Relaxed structures from a DFT study of an adlayer of atomic Br on N-terminated ε-TaN(10-11)

They can include metastable forms and reference structures, such as a clean host or a free molecule. Learned potentials proposed many of the starting structures, and made any amorphous part.

A slab (Br6N48Ta48), relaxed in rev-vdW-DF2 with the first 56 atoms held:
102
Lattice="10.7408 0 0 0 10.4199 0 0 0 25" pbc="T T F"
N 3.712 1.023 6
N 9.083 3.628 6
N 3.712 6.233 6
N 9.083 8.838 6
Ta 5.541 0 6.553
Ta 0.17 2.605 6.553
Ta 5.541 5.21 6.553
Ta 0.17 7.815 6.553
Ta 2.224 0 6.961
N 7.594 0.559 6.961
Ta 7.594 2.605 6.961
N 2.224 3.164 6.961
Ta 2.224 5.21 6.961
N 7.594 5.769 6.961
Ta 7.594 7.815 6.961
N 2.224 8.374 6.961
Ta 9.648 0 7.369
Ta 4.277 2.605 7.369
Ta 9.648 5.21 7.369
Ta 4.277 7.815 7.369
N 0.735 1.023 7.922
N 6.106 3.628 7.922
N 0.735 6.233 7.922
N 6.106 8.838 7.922
N 5.292 1.023 8.447
N 10.662 3.628 8.447
N 5.292 6.233 8.447
N 10.662 8.838 8.447
Ta 7.12 0 9
Ta 1.75 2.605 9
Ta 7.12 5.21 9
Ta 1.75 7.815 9
Ta 3.803 0 9.408
N 9.174 0.559 9.408
Ta 9.174 2.605 9.408
N 3.803 3.164 9.408
Ta 3.803 5.21 9.408
N 9.174 5.769 9.408
Ta 9.174 7.815 9.408
N 3.803 8.374 9.408
Ta 0.486 0 9.816
Ta 5.857 2.605 9.816
Ta 0.486 5.21 9.816
Ta 5.857 7.815 9.816
N 2.315 1.023 10.369
N 7.685 3.628 10.369
N 2.315 6.233 10.369
N 7.685 8.838 10.369
N 6.872 1.023 10.894
N 1.501 3.628 10.894
N 6.872 6.233 10.894
N 1.501 8.838 10.894
Ta 8.7 0 11.447
Ta 3.33 2.605 11.447
Ta 8.7 5.21 11.447
Ta 3.33 7.815 11.447
Ta 5.395 5.195 11.843
N 0.014 5.753 11.845
Ta 0.018 7.801 11.843
Ta 5.38 10.415 11.848
N 0.011 0.555 11.855
Ta 0.013 2.6 11.853
N 5.377 3.15 11.854
N 5.385 8.374 11.852
Ta 7.439 2.598 12.255
Ta 2.073 5.202 12.267
Ta 7.442 7.816 12.272
Ta 2.069 10.412 12.252
N 3.883 1.015 12.803
N 9.262 3.623 12.801
N 3.914 6.235 12.774
N 9.275 8.838 12.792
N 8.421 0.996 13.405
N 3.033 3.583 13.389
N 8.43 6.203 13.376
N 3.069 8.817 13.419
Ta 4.929 2.537 13.917
Ta 10.365 5.163 13.902
Ta 4.989 7.758 13.913
Ta 10.325 10.357 13.912
N 1.543 0.582 14.174
N 6.931 3.148 14.191
Ta 1.494 7.766 14.22
Ta 6.826 10.412 14.239
Ta 1.478 2.577 14.299
Ta 6.924 5.154 14.313
N 1.639 5.776 14.302
N 6.973 8.431 14.253
Ta 3.712 5.247 14.637
Ta 8.951 2.726 14.735
Ta 9.079 7.79 14.722
Ta 3.541 0.085 14.767
N 5.337 0.921 15.127
N 10.724 3.587 15.148
N 5.413 6.131 15.11
N 0.035 8.703 15.117
Br 9.335 0.738 16.387
Br 4.166 8.559 16.412
Br 4.131 3.609 16.505
Br 7.839 3.928 16.834
Br 2.311 0.908 16.946
Br 8.334 7.338 17.027

A slab (Br6N48Ta48), relaxed in rev-vdW-DF2 with the first 56 atoms held:
102
Lattice="10.7408 0 0 0 10.4199 0 0 0 25" pbc="T T F"
N 3.712 1.023 6
N 9.083 3.628 6
N 3.712 6.233 6
N 9.083 8.838 6
Ta 5.541 0 6.553
Ta 0.17 2.605 6.553
Ta 5.541 5.21 6.553
Ta 0.17 7.815 6.553
Ta 2.224 0 6.961
N 7.594 0.559 6.961
Ta 7.594 2.605 6.961
N 2.224 3.164 6.961
Ta 2.224 5.21 6.961
N 7.594 5.769 6.961
Ta 7.594 7.815 6.961
N 2.224 8.374 6.961
Ta 9.648 0 7.369
Ta 4.277 2.605 7.369
Ta 9.648 5.21 7.369
Ta 4.277 7.815 7.369
N 0.735 1.023 7.922
N 6.106 3.628 7.922
N 0.735 6.233 7.922
N 6.106 8.838 7.922
N 5.292 1.023 8.447
N 10.662 3.628 8.447
N 5.292 6.233 8.447
N 10.662 8.838 8.447
Ta 7.12 0 9
Ta 1.75 2.605 9
Ta 7.12 5.21 9
Ta 1.75 7.815 9
Ta 3.803 0 9.408
N 9.174 0.559 9.408
Ta 9.174 2.605 9.408
N 3.803 3.164 9.408
Ta 3.803 5.21 9.408
N 9.174 5.769 9.408
Ta 9.174 7.815 9.408
N 3.803 8.374 9.408
Ta 0.486 0 9.816
Ta 5.857 2.605 9.816
Ta 0.486 5.21 9.816
Ta 5.857 7.815 9.816
N 2.315 1.023 10.369
N 7.685 3.628 10.369
N 2.315 6.233 10.369
N 7.685 8.838 10.369
N 6.872 1.023 10.894
N 1.501 3.628 10.894
N 6.872 6.233 10.894
N 1.501 8.838 10.894
Ta 8.7 0 11.447
Ta 3.33 2.605 11.447
Ta 8.7 5.21 11.447
Ta 3.33 7.815 11.447
N 0.016 0.553 11.839
Ta 5.381 5.203 11.845
N 0.016 5.763 11.839
Ta 5.38 10.413 11.845
Ta 0.022 2.599 11.851
N 5.378 3.164 11.855
Ta 0.022 7.809 11.851
N 5.378 8.374 11.855
Ta 2.08 5.201 12.248
Ta 2.08 10.411 12.249
Ta 7.434 2.6 12.269
Ta 7.434 7.81 12.269
N 3.899 1.023 12.796
N 9.268 3.624 12.78
N 3.9 6.233 12.796
N 9.268 8.834 12.78
N 8.43 0.974 13.364
N 3.045 3.602 13.447
N 8.43 6.184 13.364
N 3.045 8.812 13.448
Ta 4.964 2.575 13.928
Ta 10.354 5.14 13.883
Ta 4.964 7.785 13.929
Ta 10.354 10.35 13.883
N 1.569 0.558 14.166
N 1.569 5.767 14.165
Ta 1.507 2.548 14.338
N 6.991 3.207 14.265
Ta 6.853 5.204 14.275
Ta 1.507 7.757 14.339
N 6.991 8.417 14.265
Ta 6.852 10.414 14.275
Ta 3.576 0.117 14.742
Ta 9.068 2.617 14.655
Ta 3.576 5.327 14.741
Ta 9.069 7.826 14.655
N 5.36 0.976 15.096
N 5.36 6.185 15.096
N 10.702 3.561 15.177
N 10.702 8.771 15.177
Br 4.518 3.586 16.428
Br 4.524 8.797 16.427
Br 8.398 1.051 16.602
Br 8.397 6.262 16.602
Br 2.272 1.155 16.847
Br 2.27 6.375 16.843

A slab (Br7N48Ta48), relaxed in rev-vdW-DF2 with the first 56 atoms held:
103
Lattice="10.7408 0 0 0 10.4199 0 0 0 25" pbc="T T F"
N 3.712 1.023 6
N 9.083 3.628 6
N 3.712 6.233 6
N 9.083 8.838 6
Ta 5.541 0 6.553
Ta 0.17 2.605 6.553
Ta 5.541 5.21 6.553
Ta 0.17 7.815 6.553
Ta 2.224 0 6.961
N 7.594 0.559 6.961
Ta 7.594 2.605 6.961
N 2.224 3.164 6.961
Ta 2.224 5.21 6.961
N 7.594 5.769 6.961
Ta 7.594 7.815 6.961
N 2.224 8.374 6.961
Ta 9.648 0 7.369
Ta 4.277 2.605 7.369
Ta 9.648 5.21 7.369
Ta 4.277 7.815 7.369
N 0.735 1.023 7.922
N 6.106 3.628 7.922
N 0.735 6.233 7.922
N 6.106 8.838 7.922
N 5.292 1.023 8.447
N 10.662 3.628 8.447
N 5.292 6.233 8.447
N 10.662 8.838 8.447
Ta 7.12 0 9
Ta 1.75 2.605 9
Ta 7.12 5.21 9
Ta 1.75 7.815 9
Ta 3.803 0 9.408
N 9.174 0.559 9.408
Ta 9.174 2.605 9.408
N 3.803 3.164 9.408
Ta 3.803 5.21 9.408
N 9.174 5.769 9.408
Ta 9.174 7.815 9.408
N 3.803 8.374 9.408
Ta 0.486 0 9.816
Ta 5.857 2.605 9.816
Ta 0.486 5.21 9.816
Ta 5.857 7.815 9.816
N 2.315 1.023 10.369
N 7.685 3.628 10.369
N 2.315 6.233 10.369
N 7.685 8.838 10.369
N 6.872 1.023 10.894
N 1.501 3.628 10.894
N 6.872 6.233 10.894
N 1.501 8.838 10.894
Ta 8.7 0 11.447
Ta 3.33 2.605 11.447
Ta 8.7 5.21 11.447
Ta 3.33 7.815 11.447
N 0.014 0.552 11.835
Ta 0.02 2.602 11.839
N 5.385 3.164 11.85
N 5.378 8.37 11.849
Ta 5.385 10.413 11.845
Ta 5.379 5.204 11.854
N 0.015 5.766 11.856
Ta 0.013 7.81 11.85
Ta 7.44 7.807 12.249
Ta 2.089 10.414 12.236
Ta 7.457 2.597 12.261
Ta 2.072 5.202 12.276
N 3.906 1.024 12.794
N 9.286 3.63 12.786
N 3.885 6.229 12.808
N 9.254 8.836 12.79
N 8.423 0.978 13.391
N 8.42 6.2 13.407
N 3.045 8.815 13.414
N 3.07 3.601 13.479
Ta 5.015 2.55 13.915
Ta 10.341 5.148 13.916
Ta 4.938 7.776 13.909
Ta 10.353 10.386 13.874
N 1.583 0.544 14.161
N 7.012 3.195 14.214
Ta 6.831 5.188 14.25
N 1.559 5.824 14.209
N 6.939 8.374 14.187
Ta 1.496 2.544 14.308
Ta 1.453 7.814 14.258
Ta 6.862 10.387 14.306
Ta 3.573 0.099 14.726
Ta 9.075 2.592 14.729
Ta 8.941 7.92 14.716
Ta 3.589 5.293 14.793
N 5.368 0.923 15.114
N 0.008 3.524 15.14
N 5.372 6.183 15.091
N 10.712 8.804 15.124
Br 4.81 3.564 16.371
Br 9.322 5.974 16.4
Br 4.19 8.69 16.411
Br 2.342 1.34 16.785
Br 7.891 9.223 16.781
Br 2.44 5.79 17.042
Br 8.378 2.197 17.059

A slab (Br7N48Ta48), relaxed in rev-vdW-DF2 with the first 56 atoms held:
103
Lattice="10.7408 0 0 0 10.4199 0 0 0 25" pbc="T T F"
N 3.712 1.023 6
N 9.083 3.628 6
N 3.712 6.233 6
N 9.083 8.838 6
Ta 5.541 0 6.553
Ta 0.17 2.605 6.553
Ta 5.541 5.21 6.553
Ta 0.17 7.815 6.553
Ta 2.224 0 6.961
N 7.594 0.559 6.961
Ta 7.594 2.605 6.961
N 2.224 3.164 6.961
Ta 2.224 5.21 6.961
N 7.594 5.769 6.961
Ta 7.594 7.815 6.961
N 2.224 8.374 6.961
Ta 9.648 0 7.369
Ta 4.277 2.605 7.369
Ta 9.648 5.21 7.369
Ta 4.277 7.815 7.369
N 0.735 1.023 7.922
N 6.106 3.628 7.922
N 0.735 6.233 7.922
N 6.106 8.838 7.922
N 5.292 1.023 8.447
N 10.662 3.628 8.447
N 5.292 6.233 8.447
N 10.662 8.838 8.447
Ta 7.12 0 9
Ta 1.75 2.605 9
Ta 7.12 5.21 9
Ta 1.75 7.815 9
Ta 3.803 0 9.408
N 9.174 0.559 9.408
Ta 9.174 2.605 9.408
N 3.803 3.164 9.408
Ta 3.803 5.21 9.408
N 9.174 5.769 9.408
Ta 9.174 7.815 9.408
N 3.803 8.374 9.408
Ta 0.486 0 9.816
Ta 5.857 2.605 9.816
Ta 0.486 5.21 9.816
Ta 5.857 7.815 9.816
N 2.315 1.023 10.369
N 7.685 3.628 10.369
N 2.315 6.233 10.369
N 7.685 8.838 10.369
N 6.872 1.023 10.894
N 1.501 3.628 10.894
N 6.872 6.233 10.894
N 1.501 8.838 10.894
Ta 8.7 0 11.447
Ta 3.33 2.605 11.447
Ta 8.7 5.21 11.447
Ta 3.33 7.815 11.447
N 0.007 0.555 11.847
Ta 0.012 2.599 11.843
Ta 5.398 5.192 11.839
Ta 5.381 10.418 11.849
N 5.378 3.145 11.852
N 0.013 5.763 11.852
Ta 0.014 7.804 11.861
N 5.387 8.376 11.85
Ta 7.44 2.599 12.251
Ta 2.081 5.201 12.255
Ta 7.449 7.811 12.272
Ta 2.069 10.411 12.25
N 3.883 1.011 12.806
N 9.271 3.63 12.8
N 3.922 6.235 12.759
N 9.261 8.835 12.806
N 8.412 1.006 13.406
N 3.051 3.582 13.378
N 3.041 8.804 13.418
N 8.45 6.211 13.472
Ta 4.934 2.526 13.919
Ta 10.388 5.149 13.92
Ta 4.975 7.757 13.899
Ta 10.298 10.385 13.906
N 1.549 0.58 14.166
N 6.928 3.142 14.185
N 6.942 8.431 14.202
Ta 1.485 2.567 14.263
Ta 6.902 5.148 14.304
N 1.677 5.782 14.255
Ta 1.461 7.79 14.263
Ta 6.829 10.411 14.255
Ta 3.712 5.239 14.624
Ta 8.944 2.714 14.733
Ta 3.534 0.07 14.774
Ta 8.97 7.898 14.794
N 5.322 0.912 15.139
N 0.006 3.517 15.118
N 5.406 6.132 15.107
N 0.004 8.805 15.09
Br 9.474 0.866 16.415
Br 10.259 6.189 16.375
Br 4.043 8.484 16.384
Br 4.096 3.61 16.504
Br 7.763 4.008 16.791
Br 2.343 0.871 16.967
Br 7.814 8.319 17.049

A slab (Br7N48Ta48), relaxed in rev-vdW-DF2 with the first 56 atoms held:
103
Lattice="10.7408 0 0 0 10.4199 0 0 0 25" pbc="T T F"
N 3.712 1.023 6
N 9.083 3.628 6
N 3.712 6.233 6
N 9.083 8.838 6
Ta 5.541 0 6.553
Ta 0.17 2.605 6.553
Ta 5.541 5.21 6.553
Ta 0.17 7.815 6.553
Ta 2.224 0 6.961
N 7.594 0.559 6.961
Ta 7.594 2.605 6.961
N 2.224 3.164 6.961
Ta 2.224 5.21 6.961
N 7.594 5.769 6.961
Ta 7.594 7.815 6.961
N 2.224 8.374 6.961
Ta 9.648 0 7.369
Ta 4.277 2.605 7.369
Ta 9.648 5.21 7.369
Ta 4.277 7.815 7.369
N 0.735 1.023 7.922
N 6.106 3.628 7.922
N 0.735 6.233 7.922
N 6.106 8.838 7.922
N 5.292 1.023 8.447
N 10.662 3.628 8.447
N 5.292 6.233 8.447
N 10.662 8.838 8.447
Ta 7.12 0 9
Ta 1.75 2.605 9
Ta 7.12 5.21 9
Ta 1.75 7.815 9
Ta 3.803 0 9.408
N 9.174 0.559 9.408
Ta 9.174 2.605 9.408
N 3.803 3.164 9.408
Ta 3.803 5.21 9.408
N 9.174 5.769 9.408
Ta 9.174 7.815 9.408
N 3.803 8.374 9.408
Ta 0.486 0 9.816
Ta 5.857 2.605 9.816
Ta 0.486 5.21 9.816
Ta 5.857 7.815 9.816
N 2.315 1.023 10.369
N 7.685 3.628 10.369
N 2.315 6.233 10.369
N 7.685 8.838 10.369
N 6.872 1.023 10.894
N 1.501 3.628 10.894
N 6.872 6.233 10.894
N 1.501 8.838 10.894
Ta 8.7 0 11.447
Ta 3.33 2.605 11.447
Ta 8.7 5.21 11.447
Ta 3.33 7.815 11.447
N 0.014 0.559 11.85
N 0.008 5.765 11.849
Ta 0.015 7.808 11.845
N 5.385 8.367 11.835
Ta 5.39 10.417 11.84
Ta 0.009 2.599 11.854
N 5.385 3.161 11.855
Ta 5.383 5.205 11.851
Ta 2.07 5.202 12.248
Ta 7.459 7.809 12.236
Ta 7.442 2.597 12.276
Ta 2.087 10.413 12.261
N 3.915 1.025 12.786
N 9.256 3.624 12.808
N 3.884 6.231 12.79
N 9.277 8.839 12.795
N 3.05 3.595 13.406
N 8.415 6.21 13.414
N 3.052 8.793 13.39
N 8.441 0.996 13.479
Ta 4.971 2.544 13.916
Ta 10.307 5.171 13.908
Ta 4.983 7.781 13.875
Ta 10.386 10.366 13.916
N 1.642 0.592 14.215
Ta 1.461 2.584 14.25
N 6.929 3.218 14.208
N 1.568 5.768 14.185
N 6.954 8.36 14.161
Ta 6.824 5.208 14.259
Ta 1.493 7.781 14.307
Ta 6.866 10.359 14.308
Ta 3.572 5.316 14.716
Ta 8.944 7.914 14.726
Ta 3.705 10.406 14.729
Ta 8.959 2.687 14.792
N 5.379 0.919 15.14
N 0.002 3.579 15.092
N 5.342 6.198 15.125
N 10.738 8.739 15.115
Br 10.179 0.96 16.372
Br 3.95 3.369 16.4
Br 9.56 6.085 16.41
Br 2.514 6.617 16.782
Br 7.713 9.155 16.786
Br 7.809 3.19 17.041
Br 3.002 10.012 17.057

A slab (Br7N48Ta48), relaxed in rev-vdW-DF2 with the first 56 atoms held:
103
Lattice="10.7408 0 0 0 10.4199 0 0 0 25" pbc="T T F"
N 3.712 1.023 6
N 9.083 3.628 6
N 3.712 6.233 6
N 9.083 8.838 6
Ta 5.541 0 6.553
Ta 0.17 2.605 6.553
Ta 5.541 5.21 6.553
Ta 0.17 7.815 6.553
Ta 2.224 0 6.961
N 7.594 0.559 6.961
Ta 7.594 2.605 6.961
N 2.224 3.164 6.961
Ta 2.224 5.21 6.961
N 7.594 5.769 6.961
Ta 7.594 7.815 6.961
N 2.224 8.374 6.961
Ta 9.648 0 7.369
Ta 4.277 2.605 7.369
Ta 9.648 5.21 7.369
Ta 4.277 7.815 7.369
N 0.735 1.023 7.922
N 6.106 3.628 7.922
N 0.735 6.233 7.922
N 6.106 8.838 7.922
N 5.292 1.023 8.447
N 10.662 3.628 8.447
N 5.292 6.233 8.447
N 10.662 8.838 8.447
Ta 7.12 0 9
Ta 1.75 2.605 9
Ta 7.12 5.21 9
Ta 1.75 7.815 9
Ta 3.803 0 9.408
N 9.174 0.559 9.408
Ta 9.174 2.605 9.408
N 3.803 3.164 9.408
Ta 3.803 5.21 9.408
N 9.174 5.769 9.408
Ta 9.174 7.815 9.408
N 3.803 8.374 9.408
Ta 0.486 0 9.816
Ta 5.857 2.605 9.816
Ta 0.486 5.21 9.816
Ta 5.857 7.815 9.816
N 2.315 1.023 10.369
N 7.685 3.628 10.369
N 2.315 6.233 10.369
N 7.685 8.838 10.369
N 6.872 1.023 10.894
N 1.501 3.628 10.894
N 6.872 6.233 10.894
N 1.501 8.838 10.894
Ta 8.7 0 11.447
Ta 3.33 2.605 11.447
Ta 8.7 5.21 11.447
Ta 3.33 7.815 11.447
N 0.014 0.559 11.85
N 0.008 5.765 11.849
Ta 0.014 7.808 11.845
N 5.385 8.367 11.835
Ta 5.39 10.417 11.839
Ta 0.009 2.599 11.854
N 5.385 3.161 11.856
Ta 5.383 5.205 11.85
Ta 2.069 5.202 12.248
Ta 7.459 7.809 12.236
Ta 7.442 2.597 12.277
Ta 2.087 10.412 12.261
N 3.915 1.025 12.786
N 9.255 3.624 12.809
N 3.884 6.231 12.79
N 9.276 8.839 12.794
N 3.05 3.595 13.407
N 8.415 6.21 13.414
N 3.053 8.793 13.39
N 8.441 0.996 13.479
Ta 4.971 2.543 13.917
Ta 10.308 5.17 13.909
Ta 4.982 7.782 13.875
Ta 10.386 10.366 13.915
N 1.641 0.59 14.214
Ta 1.461 2.583 14.25
N 6.929 3.219 14.209
N 1.569 5.769 14.187
N 6.954 8.36 14.161
Ta 6.824 5.209 14.258
Ta 1.492 7.782 14.306
Ta 6.867 10.359 14.309
Ta 3.572 5.315 14.716
Ta 8.944 7.914 14.726
Ta 3.705 10.407 14.73
Ta 8.959 2.688 14.793
N 5.379 0.919 15.14
N 0.002 3.578 15.092
N 5.343 6.199 15.124
N 10.738 8.739 15.114
Br 10.179 0.959 16.371
Br 3.952 3.371 16.401
Br 9.565 6.086 16.411
Br 2.525 6.626 16.778
Br 7.713 9.154 16.786
Br 7.81 3.187 17.043
Br 3 10.024 17.06

A slab (Br8N48Ta48), relaxed in rev-vdW-DF2 with the first 56 atoms held:
104
Lattice="10.7408 0 0 0 10.4199 0 0 0 25" pbc="T T F"
N 3.712 1.023 6
N 9.083 3.628 6
N 3.712 6.233 6
N 9.083 8.838 6
Ta 5.541 0 6.553
Ta 0.17 2.605 6.553
Ta 5.541 5.21 6.553
Ta 0.17 7.815 6.553
Ta 2.224 0 6.961
N 7.594 0.559 6.961
Ta 7.594 2.605 6.961
N 2.224 3.164 6.961
Ta 2.224 5.21 6.961
N 7.594 5.769 6.961
Ta 7.594 7.815 6.961
N 2.224 8.374 6.961
Ta 9.648 0 7.369
Ta 4.277 2.605 7.369
Ta 9.648 5.21 7.369
Ta 4.277 7.815 7.369
N 0.735 1.023 7.922
N 6.106 3.628 7.922
N 0.735 6.233 7.922
N 6.106 8.838 7.922
N 5.292 1.023 8.447
N 10.662 3.628 8.447
N 5.292 6.233 8.447
N 10.662 8.838 8.447
Ta 7.12 0 9
Ta 1.75 2.605 9
Ta 7.12 5.21 9
Ta 1.75 7.815 9
Ta 3.803 0 9.408
N 9.174 0.559 9.408
Ta 9.174 2.605 9.408
N 3.803 3.164 9.408
Ta 3.803 5.21 9.408
N 9.174 5.769 9.408
Ta 9.174 7.815 9.408
N 3.803 8.374 9.408
Ta 0.486 0 9.816
Ta 5.857 2.605 9.816
Ta 0.486 5.21 9.816
Ta 5.857 7.815 9.816
N 2.315 1.023 10.369
N 7.685 3.628 10.369
N 2.315 6.233 10.369
N 7.685 8.838 10.369
N 6.872 1.023 10.894
N 1.501 3.628 10.894
N 6.872 6.233 10.894
N 1.501 8.838 10.894
Ta 8.7 0 11.447
Ta 3.33 2.605 11.447
Ta 8.7 5.21 11.447
Ta 3.33 7.815 11.447
N 0.012 0.555 11.848
Ta 0.014 2.598 11.847
N 5.383 3.16 11.848
Ta 5.384 5.203 11.847
N 0.012 5.765 11.848
Ta 0.014 7.808 11.847
N 5.383 8.37 11.848
Ta 5.384 10.413 11.847
Ta 7.451 2.598 12.254
Ta 2.081 5.203 12.254
Ta 7.452 7.808 12.254
Ta 2.081 10.413 12.254
N 3.896 1.018 12.799
N 9.266 3.623 12.799
N 3.896 6.228 12.8
N 9.267 8.833 12.799
N 8.427 0.998 13.432
N 3.057 3.603 13.432
N 8.428 6.208 13.432
N 3.057 8.813 13.432
Ta 4.967 2.549 13.907
Ta 10.337 5.154 13.907
Ta 4.968 7.759 13.908
Ta 10.338 10.364 13.907
N 1.578 0.585 14.178
N 6.948 3.19 14.178
N 1.578 5.794 14.178
N 6.949 8.399 14.178
Ta 1.472 2.576 14.255
Ta 6.843 5.181 14.255
Ta 1.472 7.785 14.255
Ta 6.843 10.391 14.255
Ta 3.576 0.079 14.768
Ta 8.946 2.684 14.768
Ta 3.576 5.289 14.768
Ta 8.947 7.895 14.768
N 5.372 0.929 15.097
N 0.002 3.533 15.097
N 5.372 6.138 15.097
N 0.002 8.743 15.097
Br 9.812 0.869 16.358
Br 4.438 3.474 16.359
Br 9.81 6.08 16.359
Br 4.442 8.683 16.358
Br 2.49 0.883 16.983
Br 7.859 3.49 16.982
Br 2.487 6.098 16.982
Br 7.858 8.704 16.981

A slab (Br8N48Ta48), relaxed in rev-vdW-DF2 with the first 56 atoms held:
104
Lattice="10.7408 0 0 0 10.4199 0 0 0 25" pbc="T T F"
N 3.712 1.023 6
N 9.083 3.628 6
N 3.712 6.233 6
N 9.083 8.838 6
Ta 5.541 0 6.553
Ta 0.17 2.605 6.553
Ta 5.541 5.21 6.553
Ta 0.17 7.815 6.553
Ta 2.224 0 6.961
N 7.594 0.559 6.961
Ta 7.594 2.605 6.961
N 2.224 3.164 6.961
Ta 2.224 5.21 6.961
N 7.594 5.769 6.961
Ta 7.594 7.815 6.961
N 2.224 8.374 6.961
Ta 9.648 0 7.369
Ta 4.277 2.605 7.369
Ta 9.648 5.21 7.369
Ta 4.277 7.815 7.369
N 0.735 1.023 7.922
N 6.106 3.628 7.922
N 0.735 6.233 7.922
N 6.106 8.838 7.922
N 5.292 1.023 8.447
N 10.662 3.628 8.447
N 5.292 6.233 8.447
N 10.662 8.838 8.447
Ta 7.12 0 9
Ta 1.75 2.605 9
Ta 7.12 5.21 9
Ta 1.75 7.815 9
Ta 3.803 0 9.408
N 9.174 0.559 9.408
Ta 9.174 2.605 9.408
N 3.803 3.164 9.408
Ta 3.803 5.21 9.408
N 9.174 5.769 9.408
Ta 9.174 7.815 9.408
N 3.803 8.374 9.408
Ta 0.486 0 9.816
Ta 5.857 2.605 9.816
Ta 0.486 5.21 9.816
Ta 5.857 7.815 9.816
N 2.315 1.023 10.369
N 7.685 3.628 10.369
N 2.315 6.233 10.369
N 7.685 8.838 10.369
N 6.872 1.023 10.894
N 1.501 3.628 10.894
N 6.872 6.233 10.894
N 1.501 8.838 10.894
Ta 8.7 0 11.447
Ta 3.33 2.605 11.447
Ta 8.7 5.21 11.447
Ta 3.33 7.815 11.447
N 0.012 0.556 11.848
Ta 0.014 2.598 11.847
N 5.383 3.16 11.848
Ta 5.384 5.203 11.847
N 0.012 5.765 11.848
Ta 0.014 7.808 11.847
N 5.383 8.37 11.848
Ta 5.384 10.413 11.847
Ta 7.451 2.598 12.254
Ta 2.081 5.203 12.254
Ta 7.451 7.808 12.254
Ta 2.081 10.413 12.254
N 3.896 1.018 12.799
N 9.266 3.623 12.8
N 3.896 6.228 12.8
N 9.266 8.833 12.799
N 8.427 0.998 13.432
N 3.057 3.603 13.431
N 8.427 6.208 13.432
N 3.057 8.812 13.432
Ta 4.967 2.549 13.907
Ta 10.338 5.154 13.907
Ta 4.968 7.759 13.907
Ta 10.338 10.364 13.907
N 1.578 0.585 14.179
N 6.948 3.19 14.179
N 1.578 5.794 14.178
N 6.949 8.4 14.178
Ta 1.472 2.576 14.255
Ta 6.843 5.181 14.255
Ta 1.472 7.786 14.256
Ta 6.842 10.391 14.256
Ta 3.576 0.079 14.768
Ta 8.946 2.684 14.768
Ta 3.575 5.289 14.768
Ta 8.946 7.894 14.768
N 5.372 0.928 15.098
N 0.002 3.533 15.098
N 5.372 6.138 15.098
N 0.002 8.743 15.098
Br 9.813 0.869 16.358
Br 4.437 3.473 16.358
Br 9.808 6.078 16.358
Br 4.442 8.683 16.358
Br 2.489 0.881 16.985
Br 7.858 3.487 16.984
Br 2.487 6.099 16.981
Br 7.859 8.703 16.982

A slab (Br8N48Ta48), relaxed in rev-vdW-DF2 with the first 56 atoms held:
104
Lattice="10.7408 0 0 0 10.4199 0 0 0 25" pbc="T T F"
N 3.712 1.023 6
N 9.083 3.628 6
N 3.712 6.233 6
N 9.083 8.838 6
Ta 5.541 0 6.553
Ta 0.17 2.605 6.553
Ta 5.541 5.21 6.553
Ta 0.17 7.815 6.553
Ta 2.224 0 6.961
N 7.594 0.559 6.961
Ta 7.594 2.605 6.961
N 2.224 3.164 6.961
Ta 2.224 5.21 6.961
N 7.594 5.769 6.961
Ta 7.594 7.815 6.961
N 2.224 8.374 6.961
Ta 9.648 0 7.369
Ta 4.277 2.605 7.369
Ta 9.648 5.21 7.369
Ta 4.277 7.815 7.369
N 0.735 1.023 7.922
N 6.106 3.628 7.922
N 0.735 6.233 7.922
N 6.106 8.838 7.922
N 5.292 1.023 8.447
N 10.662 3.628 8.447
N 5.292 6.233 8.447
N 10.662 8.838 8.447
Ta 7.12 0 9
Ta 1.75 2.605 9
Ta 7.12 5.21 9
Ta 1.75 7.815 9
Ta 3.803 0 9.408
N 9.174 0.559 9.408
Ta 9.174 2.605 9.408
N 3.803 3.164 9.408
Ta 3.803 5.21 9.408
N 9.174 5.769 9.408
Ta 9.174 7.815 9.408
N 3.803 8.374 9.408
Ta 0.486 0 9.816
Ta 5.857 2.605 9.816
Ta 0.486 5.21 9.816
Ta 5.857 7.815 9.816
N 2.315 1.023 10.369
N 7.685 3.628 10.369
N 2.315 6.233 10.369
N 7.685 8.838 10.369
N 6.872 1.023 10.894
N 1.501 3.628 10.894
N 6.872 6.233 10.894
N 1.501 8.838 10.894
Ta 8.7 0 11.447
Ta 3.33 2.605 11.447
Ta 8.7 5.21 11.447
Ta 3.33 7.815 11.447
N 0.012 0.555 11.848
Ta 0.014 2.598 11.847
N 5.383 3.161 11.848
Ta 5.384 5.203 11.847
N 0.012 5.765 11.848
Ta 0.014 7.808 11.847
N 5.383 8.37 11.848
Ta 5.384 10.413 11.847
Ta 7.451 2.598 12.254
Ta 2.081 5.203 12.254
Ta 7.451 7.808 12.254
Ta 2.081 10.413 12.254
N 3.896 1.018 12.799
N 9.266 3.623 12.799
N 3.896 6.228 12.8
N 9.266 8.833 12.799
N 8.427 0.998 13.432
N 3.057 3.603 13.432
N 8.427 6.208 13.432
N 3.057 8.813 13.432
Ta 4.968 2.549 13.907
Ta 10.338 5.154 13.907
Ta 4.968 7.759 13.907
Ta 10.338 10.364 13.907
N 1.578 0.585 14.179
N 6.948 3.189 14.178
N 1.578 5.795 14.178
N 6.948 8.4 14.179
Ta 1.472 2.576 14.255
Ta 6.843 5.181 14.256
Ta 1.472 7.786 14.255
Ta 6.842 10.391 14.255
Ta 3.576 0.079 14.768
Ta 8.946 2.684 14.768
Ta 3.576 5.289 14.768
Ta 8.946 7.894 14.768
N 5.372 0.929 15.098
N 0.002 3.533 15.098
N 5.372 6.138 15.098
N 0.002 8.743 15.098
Br 9.81 0.869 16.358
Br 4.44 3.473 16.358
Br 9.811 6.078 16.358
Br 4.441 8.684 16.358
Br 2.487 0.885 16.983
Br 7.858 3.492 16.981
Br 2.489 6.095 16.983
Br 7.86 8.698 16.984
